Relaxed structures from a DFT study of C at the coincidence interface of Cu(111) with bcc Ta(110)

They can include metastable forms and reference structures, such as a clean host or a free molecule. Learned potentials proposed many of the starting structures, and made any amorphous part.

A periodic cell (CCu98Ta40), relaxed in r2SCAN with the first 24 atoms held:
139
Lattice="7.5846 4.379 0 -2.5282 8.7579 0 0.9129 1.7468 23.9855" pbc="T T T"
Ta 0.338 3.872 20.048
Ta 3.619 4.77 20.002
Ta 6.896 5.652 20.015
Ta 4.634 7.392 20.05
Ta -0.975 8.268 20.037
Ta 0.043 10.903 19.997
Ta 3.338 11.817 20.033
Ta 1.357 6.507 20.109
Ta 2.33 9.189 20.098
Ta 5.619 10.016 20.083
Cu 1.108 2.26 22.237
Cu 2.27 4.449 22.222
Cu 5.094 4.63 22.236
Cu 1.385 11.192 22.22
Cu 3.554 6.615 22.31
Cu 6.22 6.824 22.319
Cu 0.084 9.008 22.298
Cu 5.026 13.202 22.303
Cu 4.904 8.844 22.408
Cu 3.815 10.988 22.425
Cu 6.289 11.154 22.401
Cu 7.389 9.021 22.455
Cu 1.112 6.769 22.619
Cu 2.482 8.844 22.604
Cu 2.827 2.098 0.33
Cu 0.268 2.053 0.409
Cu 6.606 4.247 0.388
Cu 4.081 4.257 0.397
Cu -0.953 8.681 0.369
Cu 2.824 10.822 0.413
Cu 5.368 10.849 0.45
Cu 1.539 4.219 0.496
Cu 5.328 6.429 0.503
Cu 4.093 8.61 0.512
Cu 1.55 8.657 0.503
Cu -1.013 4.249 0.591
Cu 2.822 6.393 0.551
Cu 0.263 6.469 0.599
Cu 1.591 1.361 2.456
Cu 0.301 3.519 2.549
Cu 2.852 3.534 2.486
Cu 5.376 3.538 2.473
Cu 6.639 5.719 2.498
Cu 1.568 10.117 2.501
Cu 4.086 10.101 2.52
Cu 5.372 12.306 2.481
Cu -0.997 5.723 2.597
Cu 1.549 5.705 2.58
Cu 4.098 5.707 2.551
Cu 0.284 7.931 2.563
Cu 2.809 7.901 2.562
Cu 5.331 7.895 2.591
Cu 0.343 0.628 4.537
Cu 1.602 2.817 4.549
Cu 4.127 2.815 4.547
Cu 0.285 4.992 4.619
Cu 2.84 4.996 4.586
Cu 5.39 5.002 4.554
Cu -0.971 7.187 4.629
Cu 1.55 7.175 4.625
Cu 4.079 7.181 4.63
Cu 6.631 7.186 4.59
Cu 0.318 9.383 4.585
Cu 2.831 9.365 4.598
Cu 5.335 9.367 4.647
Cu 4.116 11.563 4.557
Cu 0.356 2.101 6.584
Cu 2.872 2.088 6.61
Cu 1.576 4.29 6.619
Cu 4.133 4.286 6.592
Cu 6.68 4.273 6.577
Cu 5.377 6.474 6.629
Cu 2.864 10.818 6.621
Cu 0.297 6.452 6.706
Cu 2.821 6.458 6.681
Cu -0.937 8.648 6.67
Cu 1.58 8.625 6.674
Cu 4.087 8.637 6.743
Cu 6.62 8.648 6.683
Cu 5.355 10.822 6.715
Cu 2.847 3.601 8.601
Cu 6.71 5.758 8.572
Cu 2.908 12.297 8.567
Cu 1.599 1.381 8.682
Cu 0.353 3.557 8.678
Cu 4.119 5.774 8.662
Cu 1.591 10.073 8.663
Cu 5.373 12.278 8.745
Cu -0.937 5.729 8.789
Cu 1.592 5.73 8.787
Cu 0.33 7.92 8.776
Cu 2.85 7.884 8.847
Cu 5.405 7.932 8.787
Cu 4.092 10.084 8.862
Cu 5.473 5.036 10.493
Cu 1.61 11.648 10.472
Cu 6.805 7.104 10.735
Cu 1.718 2.91 10.766
Cu 0.351 4.909 10.834
Cu -0.943 7.252 10.839
Cu 0.236 9.494 10.787
Cu 5.356 13.719 10.756
Cu 3.051 5.098 10.875
Cu 1.519 7.078 10.95
Cu 2.664 9.282 10.932
Cu 3.966 11.533 10.942
Cu 4.315 7.281 10.969
Cu 5.452 9.47 10.958
Ta 1.356 11.215 12.946
Ta 5.248 5.088 13.016
Ta 0.933 1.806 13.08
Ta 1.876 4.39 13.128
Ta 6.188 7.841 13.136
C 3.351 11.749 13.133
Ta 5.335 12.306 13.096
Ta -0.317 6.005 13.168
Ta 2.996 6.927 13.19
Ta 0.714 8.563 13.16
Ta 3.965 9.657 13.167
Ta 3.598 4.749 15.406
Ta 6.904 5.649 15.398
Ta 4.61 7.382 15.436
Ta 0.032 10.89 15.44
Ta 3.342 11.78 15.389
Ta 0.29 3.888 15.45
Ta 1.347 6.506 15.49
Ta -0.911 8.263 15.518
Ta 2.333 9.136 15.463
Ta 5.616 10.011 15.482
Ta 0.944 1.708 17.726
Ta 1.968 4.34 17.74
Ta 5.25 5.194 17.714
Ta 1.695 11.341 17.723
Ta -0.316 6.067 17.811
Ta 2.984 6.964 17.784
Ta 6.24 7.827 17.759
Ta 0.707 8.705 17.781
Ta 3.969 9.606 17.791
Ta 4.998 12.215 17.754

A periodic cell (CCu98Ta40), relaxed in r2SCAN with the first 24 atoms held:
139
Lattice="7.5846 4.379 0 -2.5282 8.7579 0 0.9129 1.7468 23.9855" pbc="T T T"
Ta 0.338 3.872 20.048
Ta 3.619 4.77 20.002
Ta 6.896 5.652 20.015
Ta 4.634 7.392 20.05
Ta -0.975 8.268 20.037
Ta 0.043 10.903 19.997
Ta 3.338 11.817 20.033
Ta 1.357 6.507 20.109
Ta 2.33 9.189 20.098
Ta 5.619 10.016 20.083
Cu 1.108 2.26 22.237
Cu 2.27 4.449 22.222
Cu 5.094 4.63 22.236
Cu 1.385 11.192 22.22
Cu 3.554 6.615 22.31
Cu 6.22 6.824 22.319
Cu 0.084 9.008 22.298
Cu 5.026 13.202 22.303
Cu 4.904 8.844 22.408
Cu 3.815 10.988 22.425
Cu 6.289 11.154 22.401
Cu 7.389 9.021 22.455
Cu 1.112 6.769 22.619
Cu 2.482 8.844 22.604
Cu 2.847 2.074 0.333
Cu 0.287 2.025 0.408
Cu 4.102 4.23 0.4
Cu 6.628 4.22 0.39
Cu -0.929 8.655 0.368
Cu 2.846 10.797 0.413
Cu 5.393 10.823 0.448
Cu 1.558 4.191 0.494
Cu 2.841 6.363 0.548
Cu 5.349 6.401 0.506
Cu 1.574 8.631 0.507
Cu 4.115 8.582 0.507
Cu -0.99 4.221 0.595
Cu 0.287 6.44 0.604
Cu 1.63 1.313 2.453
Cu 2.886 3.486 2.493
Cu 5.416 3.491 2.474
Cu 6.676 5.669 2.502
Cu 1.612 10.072 2.499
Cu 4.13 10.053 2.513
Cu 5.418 12.258 2.476
Cu 0.337 3.467 2.553
Cu -0.953 5.67 2.602
Cu 1.588 5.652 2.585
Cu 4.131 5.655 2.557
Cu 2.851 7.849 2.561
Cu 5.368 7.842 2.594
Cu 0.33 7.881 2.565
Cu 0.4 0.559 4.534
Cu 4.184 2.749 4.546
Cu 4.182 11.497 4.545
Cu 1.652 2.741 4.558
Cu 0.347 4.912 4.631
Cu 2.892 4.924 4.609
Cu 5.441 4.929 4.563
Cu -0.903 7.114 4.62
Cu 1.617 7.099 4.63
Cu 4.134 7.101 4.643
Cu 6.68 7.11 4.598
Cu 0.382 9.316 4.573
Cu 2.894 9.295 4.585
Cu 5.396 9.292 4.644
Cu 0.408 2.007 6.596
Cu 4.202 4.193 6.614
Cu -0.854 8.559 6.638
Cu 2.951 10.736 6.595
Cu 0.421 10.76 6.606
Cu 4.226 12.946 6.575
Cu 1.651 4.181 6.655
Cu 0.386 6.347 6.697
Cu 2.906 6.356 6.735
Cu 5.445 6.367 6.658
Cu 1.665 8.533 6.659
Cu 4.161 8.531 6.728
Cu 6.696 8.548 6.693
Cu 5.445 10.733 6.691
Cu 6.781 5.624 8.63
Cu -0.853 10.047 8.625
Cu 1.726 9.987 8.62
Cu 3.003 12.191 8.571
Cu 0.434 3.434 8.728
Cu 2.952 3.476 8.651
Cu 0.41 7.784 8.716
Cu 5.472 12.183 8.712
Cu -0.837 5.614 8.779
Cu 1.688 5.59 8.818
Cu 4.243 5.627 8.758
Cu 5.493 7.794 8.775
Cu 4.2 9.95 8.777
Cu 2.933 7.77 8.884
Cu 1.756 11.513 10.524
Cu 0.418 9.359 10.56
Cu 5.668 4.788 10.661
Cu 1.857 2.762 10.824
Cu 6.865 6.947 10.772
Cu -0.924 7.12 10.842
Cu -2 9.262 10.764
Cu 5.542 9.265 10.849
Cu 4.151 11.335 10.806
Cu 0.426 4.749 10.902
Cu 3.159 4.968 10.944
Cu 1.517 6.949 10.92
Cu 4.375 7.111 10.96
Cu 2.79 9.168 10.985
Ta 0.315 8.644 12.99
Ta 1.662 11.268 13.032
Ta 0.844 1.833 13.111
Ta 5.13 5.281 13.109
C 2.307 9.192 13.141
Ta 4.286 9.754 13.117
Ta 4.95 12.392 13.102
Ta 1.934 4.378 13.165
Ta -0.348 6.019 13.17
Ta 2.908 7.099 13.16
Ta 6.219 7.834 13.151
Ta 3.576 4.798 15.404
Ta 6.838 5.689 15.429
Ta 2.307 9.198 15.412
Ta 0.036 10.926 15.406
Ta 3.338 11.824 15.412
Ta 0.308 3.928 15.464
Ta 1.294 6.556 15.465
Ta 4.577 7.432 15.468
Ta -1.007 8.311 15.474
Ta 5.634 10.064 15.537
Ta 0.949 1.727 17.73
Ta 1.968 4.355 17.741
Ta 5.215 5.225 17.724
Ta 1.699 11.34 17.718
Ta -0.315 6.096 17.801
Ta 2.945 7.001 17.78
Ta 6.239 7.844 17.778
Ta 0.682 8.729 17.763
Ta 3.968 9.613 17.789
Ta 4.976 12.239 17.752

A periodic cell (CCu98Ta40), relaxed in r2SCAN with the first 24 atoms held:
139
Lattice="7.5846 4.379 0 -2.5282 8.7579 0 0.9129 1.7468 23.9855" pbc="T T T"
Ta 0.338 3.872 20.048
Ta 3.619 4.77 20.002
Ta 6.896 5.652 20.015
Ta 4.634 7.392 20.05
Ta -0.975 8.268 20.037
Ta 0.043 10.903 19.997
Ta 3.338 11.817 20.033
Ta 1.357 6.507 20.109
Ta 2.33 9.189 20.098
Ta 5.619 10.016 20.083
Cu 1.108 2.26 22.237
Cu 2.27 4.449 22.222
Cu 5.094 4.63 22.236
Cu 1.385 11.192 22.22
Cu 3.554 6.615 22.31
Cu 6.22 6.824 22.319
Cu 0.084 9.008 22.298
Cu 5.026 13.202 22.303
Cu 4.904 8.844 22.408
Cu 3.815 10.988 22.425
Cu 6.289 11.154 22.401
Cu 7.389 9.021 22.455
Cu 1.112 6.769 22.619
Cu 2.482 8.844 22.604
Cu 2.81 2.081 0.335
Cu 0.252 2.035 0.409
Cu 4.065 4.239 0.398
Cu 6.59 4.23 0.39
Cu -0.969 8.664 0.372
Cu 2.808 10.806 0.411
Cu 1.523 4.199 0.496
Cu 2.807 6.372 0.548
Cu 5.313 6.412 0.503
Cu 1.535 8.642 0.501
Cu 4.078 8.593 0.51
Cu 5.353 10.833 0.452
Cu -1.028 4.233 0.588
Cu 0.248 6.454 0.597
Cu 1.557 1.329 2.461
Cu 2.818 3.502 2.49
Cu 5.345 3.506 2.475
Cu 6.609 5.686 2.502
Cu 1.538 10.088 2.499
Cu 4.056 10.072 2.517
Cu 5.343 12.276 2.484
Cu 0.268 3.485 2.55
Cu -1.024 5.69 2.595
Cu 1.518 5.671 2.576
Cu 4.066 5.673 2.55
Cu 0.255 7.902 2.562
Cu 2.78 7.867 2.555
Cu 5.302 7.862 2.587
Cu 0.294 0.582 4.548
Cu 4.078 2.772 4.549
Cu 1.552 2.77 4.558
Cu 0.246 4.944 4.62
Cu 2.792 4.951 4.589
Cu 5.341 4.956 4.559
Cu -1.011 7.141 4.623
Cu 1.508 7.127 4.619
Cu 4.033 7.131 4.626
Cu 6.583 7.138 4.594
Cu 0.273 9.341 4.583
Cu 2.787 9.316 4.585
Cu 5.29 9.32 4.636
Cu 4.072 11.521 4.555
Cu 0.288 2.043 6.597
Cu 2.809 2.035 6.62
Cu 1.522 4.229 6.637
Cu 4.066 4.231 6.597
Cu 6.611 4.216 6.588
Cu 5.314 6.414 6.64
Cu 2.804 10.752 6.599
Cu 0.246 6.39 6.703
Cu 2.764 6.4 6.692
Cu -0.994 8.589 6.663
Cu 1.521 8.561 6.657
Cu 4.028 8.573 6.726
Cu 6.565 8.594 6.673
Cu 5.299 10.767 6.695
Cu 2.789 3.534 8.633
Cu 6.624 5.684 8.598
Cu 1.523 9.979 8.641
Cu 2.808 12.185 8.557
Cu 0.273 3.497 8.69
Cu 4.051 5.711 8.688
Cu -1.014 10.069 8.677
Cu 5.288 12.22 8.73
Cu -1.007 5.677 8.773
Cu 1.531 5.665 8.81
Cu 0.259 7.843 8.761
Cu 5.351 7.878 8.766
Cu 4.026 10.007 8.821
Cu 2.781 7.829 8.855
Cu 5.371 4.844 10.477
Cu 1.5 11.462 10.507
Cu 1.611 2.821 10.749
Cu 0.144 9.391 10.746
Cu 0.255 4.869 10.837
Cu 6.704 7.016 10.764
Cu -1.04 7.206 10.826
Cu 5.257 13.639 10.789
Cu 2.984 5.001 10.902
Cu 4.253 7.226 10.902
Cu 5.379 9.417 10.921
Cu 3.902 11.434 10.906
Cu 1.449 7.039 10.967
Cu 2.614 9.231 10.982
Ta 5.603 5.344 12.943
Ta 1.725 11.472 13.026
Ta 0.967 1.625 13.089
Ta 1.627 4.259 13.079
C 3.612 4.806 13.131
Ta 6.25 7.995 13.141
Ta 0.775 8.72 13.149
Ta 5.079 12.174 13.146
Ta -0.312 6.176 13.162
Ta 2.988 6.893 13.156
Ta 3.962 9.622 13.19
Ta 3.617 4.776 15.382
Ta 6.926 5.666 15.445
Ta 4.627 7.42 15.448
Ta 2.351 9.171 15.448
Ta 0.058 10.908 15.396
Ta 3.365 11.804 15.421
Ta 0.287 3.913 15.506
Ta 1.341 6.542 15.482
Ta -0.913 8.29 15.459
Ta 5.613 10.047 15.484
Ta 0.965 1.709 17.726
Ta 1.964 4.346 17.741
Ta 5.253 5.215 17.72
Ta 1.698 11.361 17.72
Ta -0.303 6.092 17.808
Ta 2.981 6.965 17.779
Ta 6.25 7.843 17.765
Ta 0.717 8.72 17.772
Ta 3.968 9.606 17.791
Ta 4.998 12.223 17.757

A periodic cell (CCu98Ta40), relaxed in r2SCAN with the first 24 atoms held:
139
Lattice="7.5846 4.379 0 -2.5282 8.7579 0 0.9129 1.7468 23.9855" pbc="T T T"
Ta 0.338 3.872 20.048
Ta 3.619 4.77 20.002
Ta 6.896 5.652 20.015
Ta 4.634 7.392 20.05
Ta -0.975 8.268 20.037
Ta 0.043 10.903 19.997
Ta 3.338 11.817 20.033
Ta 1.357 6.507 20.109
Ta 2.33 9.189 20.098
Ta 5.619 10.016 20.083
Cu 1.108 2.26 22.237
Cu 2.27 4.449 22.222
Cu 5.094 4.63 22.236
Cu 1.385 11.192 22.22
Cu 3.554 6.615 22.31
Cu 6.22 6.824 22.319
Cu 0.084 9.008 22.298
Cu 5.026 13.202 22.303
Cu 4.904 8.844 22.408
Cu 3.815 10.988 22.425
Cu 6.289 11.154 22.401
Cu 7.389 9.021 22.455
Cu 1.112 6.769 22.619
Cu 2.482 8.844 22.604
Cu 2.791 2.113 0.334
Cu 0.236 2.067 0.414
Cu 4.048 4.271 0.402
Cu 6.572 4.261 0.392
Cu -0.989 8.695 0.373
Cu 2.789 10.838 0.413
Cu 1.51 4.235 0.503
Cu 5.295 6.444 0.502
Cu 4.061 8.627 0.511
Cu 1.516 8.674 0.498
Cu 5.333 10.866 0.452
Cu -1.045 4.266 0.585
Cu 2.791 6.409 0.557
Cu 0.229 6.487 0.589
Cu 1.523 1.388 2.468
Cu 0.241 3.547 2.549
Cu 2.787 3.56 2.5
Cu 5.309 3.565 2.485
Cu 6.574 5.745 2.504
Cu 1.501 10.147 2.504
Cu 4.02 10.132 2.518
Cu 5.304 12.334 2.489
Cu 1.487 5.736 2.579
Cu 4.037 5.734 2.553
Cu -1.058 5.753 2.586
Cu 2.745 7.935 2.556
Cu 5.272 7.924 2.581
Cu 0.218 7.961 2.558
Cu 0.239 0.665 4.555
Cu 1.505 2.852 4.567
Cu 4.026 2.853 4.57
Cu 0.198 5.034 4.611
Cu 2.752 5.038 4.589
Cu 5.292 5.04 4.568
Cu -1.068 7.228 4.619
Cu 1.46 7.226 4.617
Cu 3.989 7.226 4.61
Cu 6.541 7.227 4.585
Cu 0.219 9.424 4.596
Cu 2.733 9.41 4.598
Cu 5.244 9.412 4.625
Cu 4.016 11.6 4.568
Cu 0.218 2.145 6.601
Cu 2.739 2.137 6.648
Cu 1.468 4.342 6.615
Cu 4.005 4.335 6.621
Cu 6.537 4.304 6.601
Cu 5.254 6.531 6.617
Cu 2.731 10.865 6.644
Cu 0.18 6.516 6.677
Cu 2.711 6.525 6.663
Cu -1.075 8.698 6.672
Cu 1.455 8.692 6.694
Cu 3.963 8.697 6.708
Cu 6.499 8.713 6.66
Cu 5.232 10.878 6.71
Cu 5.237 3.549 8.629
Cu 0.208 3.641 8.636
Cu 6.519 5.766 8.576
Cu 1.412 1.431 8.701
Cu 2.692 3.658 8.656
Cu 1.449 5.824 8.726
Cu 3.981 5.854 8.658
Cu 5.241 8.024 8.733
Cu 1.438 10.164 8.734
Cu -1.057 5.826 8.768
Cu 0.167 8.007 8.757
Cu 2.715 7.982 8.844
Cu 3.958 10.149 8.844
Cu 5.204 12.338 8.778
Cu 5.228 5.015 10.53
Cu 6.568 7.163 10.556
Cu 3.838 2.975 10.678
Cu 1.407 2.917 10.771
Cu 0.271 5.021 10.821
Cu 7.635 5.026 10.848
Cu 2.812 5.22 10.789
Cu 0.07 9.569 10.783
Cu 1.36 7.248 10.854
Cu -1.1 7.387 10.887
Cu 5.399 9.577 10.894
Cu 4.169 7.375 10.961
Cu 2.552 9.408 10.969
Cu 3.78 11.565 10.956
Ta 5.297 5.284 13.035
Ta 6.642 7.911 12.981
Ta 1.058 1.593 13.123
Ta 2.004 4.175 13.1
Ta 2.674 6.807 13.105
C 4.654 7.36 13.134
Ta 1.831 11.27 13.122
Ta -0.279 6.158 13.156
Ta 0.738 8.719 13.156
Ta 4.05 9.45 13.157
Ta 5.02 12.175 13.171
Ta 3.622 4.729 15.402
Ta 6.925 5.625 15.41
Ta 4.649 7.354 15.402
Ta 0.122 10.865 15.431
Ta 3.385 11.751 15.417
Ta 0.378 3.863 15.468
Ta 1.324 6.488 15.532
Ta -0.933 8.245 15.467
Ta 2.381 9.119 15.477
Ta 5.665 9.996 15.458
Ta 0.962 1.687 17.732
Ta 1.985 4.32 17.738
Ta 5.248 5.213 17.715
Ta 1.732 11.328 17.731
Ta -0.306 6.062 17.798
Ta 2.98 6.957 17.779
Ta 6.275 7.816 17.751
Ta 0.719 8.699 17.79
Ta 4.005 9.57 17.787
Ta 4.998 12.203 17.755

A periodic cell (CCu98Ta40), relaxed in r2SCAN with the first 24 atoms held:
139
Lattice="7.5846 4.379 0 -2.5282 8.7579 0 0.9129 1.7468 23.9855" pbc="T T T"
Ta 0.338 3.872 20.048
Ta 3.619 4.77 20.002
Ta 6.896 5.652 20.015
Ta 4.634 7.392 20.05
Ta -0.975 8.268 20.037
Ta 0.043 10.903 19.997
Ta 3.338 11.817 20.033
Ta 1.357 6.507 20.109
Ta 2.33 9.189 20.098
Ta 5.619 10.016 20.083
Cu 1.108 2.26 22.237
Cu 2.27 4.449 22.222
Cu 5.094 4.63 22.236
Cu 1.385 11.192 22.22
Cu 3.554 6.615 22.31
Cu 6.22 6.824 22.319
Cu 0.084 9.008 22.298
Cu 5.026 13.202 22.303
Cu 4.904 8.844 22.408
Cu 3.815 10.988 22.425
Cu 6.289 11.154 22.401
Cu 7.389 9.021 22.455
Cu 1.112 6.769 22.619
Cu 2.482 8.844 22.604
Cu 2.81 2.13 0.33
Cu 0.254 2.085 0.41
Cu 4.067 4.287 0.396
Cu 6.591 4.276 0.391
Cu -0.97 8.712 0.368
Cu 2.807 10.853 0.413
Cu 5.352 10.881 0.449
Cu 1.529 4.254 0.502
Cu 5.313 6.46 0.5
Cu 4.078 8.645 0.511
Cu 1.533 8.689 0.497
Cu -1.029 4.282 0.585
Cu 2.81 6.428 0.555
Cu 0.246 6.502 0.592
Cu 1.558 1.418 2.461
Cu 0.276 3.579 2.544
Cu 2.826 3.592 2.492
Cu 5.345 3.593 2.48
Cu 4.074 5.765 2.546
Cu 6.612 5.775 2.498
Cu 1.534 10.175 2.502
Cu 4.053 10.162 2.52
Cu 5.339 12.362 2.486
Cu -1.025 5.783 2.588
Cu 1.523 5.769 2.576
Cu 0.25 7.991 2.557
Cu 2.778 7.966 2.557
Cu 5.305 7.956 2.579
Cu 0.292 0.704 4.547
Cu 1.562 2.898 4.55
Cu 4.08 2.894 4.564
Cu 0.252 5.08 4.606
Cu 2.808 5.085 4.577
Cu 5.349 5.082 4.557
Cu -1.018 7.271 4.627
Cu 1.503 7.272 4.617
Cu 4.04 7.269 4.604
Cu 6.595 7.271 4.574
Cu 0.266 9.467 4.596
Cu 2.779 9.453 4.601
Cu 5.293 9.457 4.627
Cu 4.067 11.643 4.571
Cu 0.302 2.202 6.575
Cu 2.811 2.194 6.643
Cu 1.548 4.402 6.597
Cu 4.081 4.389 6.599
Cu 6.609 4.366 6.602
Cu 2.768 6.585 6.644
Cu 5.327 6.586 6.601
Cu 6.57 8.77 6.647
Cu 2.799 10.924 6.65
Cu 0.239 6.569 6.694
Cu -1.008 8.751 6.684
Cu 1.512 8.753 6.701
Cu 4.023 8.751 6.698
Cu 5.298 10.933 6.72
Cu 5.328 3.64 8.627
Cu 0.31 3.715 8.595
Cu 2.801 3.725 8.645
Cu 4.046 5.92 8.613
Cu 6.635 5.875 8.551
Cu 1.522 1.495 8.698
Cu 1.531 5.882 8.722
Cu 5.316 8.085 8.702
Cu -0.999 5.88 8.797
Cu 2.778 8.043 8.829
Cu 0.247 8.064 8.788
Cu 1.526 10.248 8.754
Cu 4.037 10.2 8.841
Cu 5.286 12.406 8.791
Cu 5.369 5.204 10.459
Cu 6.69 7.349 10.541
Cu 1.542 3.011 10.714
Cu 3.98 3.123 10.711
Cu 0.348 5.087 10.797
Cu 7.754 5.143 10.799
Cu 2.91 5.309 10.784
Cu 0.198 9.646 10.814
Cu 1.447 7.273 10.879
Cu 4.249 7.443 10.928
Cu -1.029 7.457 10.938
Cu 3.862 11.636 10.905
Cu 2.642 9.439 10.966
Cu 5.456 9.623 10.975
Ta 4.918 5.027 12.938
Ta 6.281 7.665 13.049
Ta 1.295 1.723 13.051
Ta 1.968 4.36 13.083
Ta 1.745 11.104 13.134
C 6.899 5.557 13.186
Ta -0.351 6.007 13.155
Ta 2.926 6.95 13.153
Ta 0.719 8.544 13.166
Ta 4.056 9.494 13.198
Ta 5.012 12.233 13.151
Ta 0.347 3.853 15.413
Ta 3.59 4.71 15.439
Ta 6.897 5.603 15.401
Ta 4.623 7.334 15.439
Ta 3.357 11.717 15.44
Ta 1.324 6.465 15.476
Ta -0.935 8.212 15.473
Ta 2.379 9.088 15.49
Ta 5.638 9.964 15.455
Ta 0.109 10.842 15.485
Ta 0.964 1.684 17.732
Ta 1.962 4.32 17.734
Ta 5.24 5.191 17.724
Ta 1.716 11.311 17.741
Ta -0.316 6.047 17.794
Ta 2.978 6.949 17.781
Ta 6.27 7.797 17.751
Ta 0.702 8.673 17.793
Ta 4.003 9.568 17.797
Ta 4.996 12.204 17.758

A periodic cell (CCu98Ta40), relaxed in r2SCAN with the first 24 atoms held:
139
Lattice="7.5846 4.379 0 -2.5282 8.7579 0 0.9129 1.7468 23.9855" pbc="T T T"
Ta 0.338 3.872 20.048
Ta 3.619 4.77 20.002
Ta 6.896 5.652 20.015
Ta 4.634 7.392 20.05
Ta -0.975 8.268 20.037
Ta 0.043 10.903 19.997
Ta 3.338 11.817 20.033
Ta 1.357 6.507 20.109
Ta 2.33 9.189 20.098
Ta 5.619 10.016 20.083
Cu 1.108 2.26 22.237
Cu 2.27 4.449 22.222
Cu 5.094 4.63 22.236
Cu 1.385 11.192 22.22
Cu 3.554 6.615 22.31
Cu 6.22 6.824 22.319
Cu 0.084 9.008 22.298
Cu 5.026 13.202 22.303
Cu 4.904 8.844 22.408
Cu 3.815 10.988 22.425
Cu 6.289 11.154 22.401
Cu 7.389 9.021 22.455
Cu 1.112 6.769 22.619
Cu 2.482 8.844 22.604
Cu 2.822 2.058 0.334
Cu 0.262 2.009 0.406
Cu 4.078 4.216 0.4
Cu 6.603 4.206 0.387
Cu -0.955 8.64 0.372
Cu 2.822 10.784 0.411
Cu 5.369 10.81 0.448
Cu 1.534 4.173 0.489
Cu 2.819 6.346 0.544
Cu 5.325 6.386 0.502
Cu 1.549 8.62 0.502
Cu 4.092 8.568 0.505
Cu -1.014 4.208 0.588
Cu 0.264 6.429 0.598
Cu 1.581 1.286 2.455
Cu 0.29 3.438 2.544
Cu 2.839 3.457 2.489
Cu 5.37 3.464 2.475
Cu 6.629 5.64 2.501
Cu 1.564 10.047 2.495
Cu 4.084 10.028 2.51
Cu 5.368 12.232 2.477
Cu -0.998 5.645 2.591
Cu 1.543 5.622 2.574
Cu 4.086 5.626 2.552
Cu 2.805 7.824 2.552
Cu 5.324 7.814 2.585
Cu 0.284 7.857 2.556
Cu 0.329 0.52 4.539
Cu 4.114 2.711 4.544
Cu 4.111 11.46 4.549
Cu 1.579 2.704 4.554
Cu 0.278 4.871 4.616
Cu 2.822 4.881 4.601
Cu 5.372 4.891 4.564
Cu -0.972 7.077 4.607
Cu 1.548 7.057 4.612
Cu 4.065 7.062 4.63
Cu 6.614 7.071 4.593
Cu 0.312 9.279 4.565
Cu 2.826 9.259 4.575
Cu 5.329 9.253 4.627
Cu 0.315 1.957 6.604
Cu 1.554 4.135 6.65
Cu 4.111 4.145 6.611
Cu 5.356 6.324 6.647
Cu -0.944 8.509 6.631
Cu 1.575 8.475 6.629
Cu 0.323 10.713 6.594
Cu 2.854 10.685 6.593
Cu 4.131 12.897 6.582
Cu 0.293 6.29 6.675
Cu 2.813 6.301 6.717
Cu 4.071 8.484 6.706
Cu 6.605 8.499 6.68
Cu 5.356 10.68 6.671
Cu 2.838 3.429 8.63
Cu 6.65 5.567 8.643
Cu 1.59 9.887 8.595
Cu -0.962 9.981 8.623
Cu 2.882 12.119 8.578
Cu 0.31 3.384 8.725
Cu 4.143 5.586 8.735
Cu 0.315 7.7 8.686
Cu 5.358 12.116 8.688
Cu 1.576 5.547 8.829
Cu -0.945 5.553 8.769
Cu 5.381 7.758 8.768
Cu 4.085 9.901 8.759
Cu 2.831 7.71 8.852
Cu 1.57 11.345 10.473
Cu 0.24 9.196 10.57
Cu 1.686 2.678 10.739
Cu 5.471 4.677 10.676
Cu 5.393 13.555 10.718
Cu 6.706 6.894 10.787
Cu -1.019 7.061 10.803
Cu 4.024 11.278 10.817
Cu 0.327 4.713 10.932
Cu 3.037 4.917 10.872
Cu 4.256 7.094 10.935
Cu 5.427 9.256 10.859
Cu 1.452 6.931 10.984
Cu 2.674 9.131 10.952
Ta 2.047 11.531 12.949
Ta 0.621 1.711 13.03
Ta 1.941 4.315 13.131
Ta 5.235 5.449 13.111
Ta 6.238 8.017 13.145
Ta 0.7 8.893 13.071
Ta 4.999 12.208 13.1
C 2.601 2.238 13.212
Ta -0.269 6.18 13.161
Ta 2.908 7.048 13.191
Ta 4.027 9.609 13.166
Ta 3.611 4.838 15.422
Ta -0.967 8.322 15.422
Ta 0.064 10.954 15.408
Ta 0.311 3.963 15.463
Ta 6.857 5.713 15.475
Ta 1.326 6.586 15.459
Ta 4.586 7.464 15.473
Ta 2.342 9.216 15.458
Ta 5.639 10.088 15.476
Ta 3.375 11.844 15.455
Ta 0.945 1.731 17.733
Ta 1.969 4.355 17.741
Ta 5.234 5.243 17.731
Ta 1.712 11.364 17.732
Ta 5.003 12.242 17.749
Ta -0.303 6.111 17.795
Ta 2.951 7.001 17.785
Ta 6.256 7.871 17.776
Ta 0.69 8.749 17.765
Ta 3.974 9.623 17.794
